Relaxed structures: P4/nmm PbBrF(001) on Pm-3m BaSnO3(100)

1 cell of PbBrF(001) on 1 of BaSnO3(100), with [010] along [010]; the film is strained by −1.2% and −1.2% in the plane and +2.2% along its normal. The learned potential PET-MAD placed the film on the substrate, for up to three pairs of terminations. DFT then relaxed up to 6 Å on each side of the interface, with the rest of the substrate held and the rest of the film rigid, and the same atoms of each slab alone.

The interface (5 Ba, 6 Br, 6 F, 15 O, 6 Pb and 5 Sn atoms), relaxed in r2SCAN+rVV10:
43
Lattice="4.1233 0 0 0 4.1233 0 0 0 56" pbc="T T F"
O 2.059 2.06 6.838
Ba 0.001 4.122 6.962
O 0 2.06 8.898
Sn 2.061 2.059 8.877
O 2.062 4.122 8.898
O 2.061 2.062 10.947
Ba 4.121 4.12 10.976
O 2.062 0 13.011
O 0 2.062 13.011
Sn 2.062 2.062 13.011
Ba 0 0 15.072
O 2.062 2.062 15.072
O 2.062 0 17.134
O 0 2.062 17.134
Sn 2.062 2.062 17.134
Ba 0 0 19.196
O 2.062 2.062 19.196
Sn 2.063 2.063 21.248
O 2.063 0.001 21.259
O 0.001 2.063 21.259
O 2.064 2.064 23.308
Ba 0.002 0.002 23.361
Sn 2.065 2.064 25.323
O 2.064 0.003 25.376
O 0.003 2.064 25.376
Br 2.083 2.08 28.268
Pb 0.024 0.021 29.427
F 2.084 0.023 30.903
F 0.026 2.082 30.904
Pb 2.089 2.086 32.374
Br 0.029 0.025 33.602
Br 2.09 2.087 35.915
Pb 0.029 0.025 37.14
F 2.09 0.025 38.616
F 0.028 2.086 38.616
Pb 2.09 2.086 40.093
Br 0.029 0.025 41.318
Br 2.09 2.087 43.632
Pb 0.03 0.027 44.871
F 2.093 0.027 46.35
F 0.031 2.089 46.355
Pb 2.085 2.083 47.839
Br 0.03 0.028 49.15

The strained slab of P4/nmm PbBrF(001) alone (6 Br, 6 F and 6 Pb atoms), relaxed in r2SCAN+rVV10:
18
Lattice="4.1233 0 0 0 4.1233 0 0 0 34.56" pbc="T T F"
Br 2.102 2.096 6.788
Pb 0.038 0.032 8.085
F 2.102 0.033 9.553
F 0.04 2.096 9.553
Pb 2.101 2.095 11.025
Br 0.039 0.032 12.261
Br 2.101 2.094 14.575
Pb 0.04 0.033 15.799
F 2.101 0.032 17.276
F 0.039 2.094 17.276
Pb 2.101 2.094 18.752
Br 0.039 0.032 19.978
Br 2.101 2.094 22.292
Pb 0.04 0.034 23.531
F 2.104 0.035 25.01
F 0.042 2.096 25.015
Pb 2.096 2.091 26.499
Br 0.041 0.036 27.81

The interface (5 Ba, 6 Br, 6 F, 15 O, 6 Pb and 5 Sn atoms), relaxed in r2SCAN+rVV10:
43
Lattice="4.1233 0 0 0 4.1233 0 0 0 56" pbc="T T F"
Sn 2.06 2.06 6.619
O 4.122 2.059 6.601
O 2.064 4.122 6.601
O 2.062 2.061 8.646
Ba 4.122 4.12 8.592
O 0.001 2.061 10.702
Sn 2.062 2.06 10.707
O 2.064 4.122 10.702
Ba 0 0 12.762
O 2.062 2.062 12.762
O 2.062 0 14.824
O 0 2.062 14.824
Sn 2.062 2.062 14.824
Ba 0 0 16.885
O 2.062 2.062 16.885
O 2.062 0 18.947
O 0 2.062 18.947
Sn 2.062 2.062 18.947
Ba 4.123 0 20.987
O 2.061 2.062 21.008
O 2.061 0 23.053
Sn 2.061 2.061 23.088
O 4.122 2.062 23.053
Ba 4.123 0 24.98
O 2.059 2.061 25.132
Br 4.034 4.098 28.425
Pb 1.972 2.036 29.652
F 4.034 2.036 31.122
F 1.972 4.098 31.122
Pb 4.033 4.097 32.594
Br 1.971 2.036 33.822
Br 4.033 4.098 36.136
Pb 1.972 2.036 37.361
F 4.033 2.036 38.837
F 1.971 4.098 38.837
Pb 4.033 4.097 40.313
Br 1.971 2.036 41.539
Br 4.033 4.098 43.853
Pb 1.972 2.038 45.092
F 4.036 2.038 46.571
F 1.974 4.1 46.576
Pb 4.028 4.094 48.06
Br 1.973 2.039 49.371
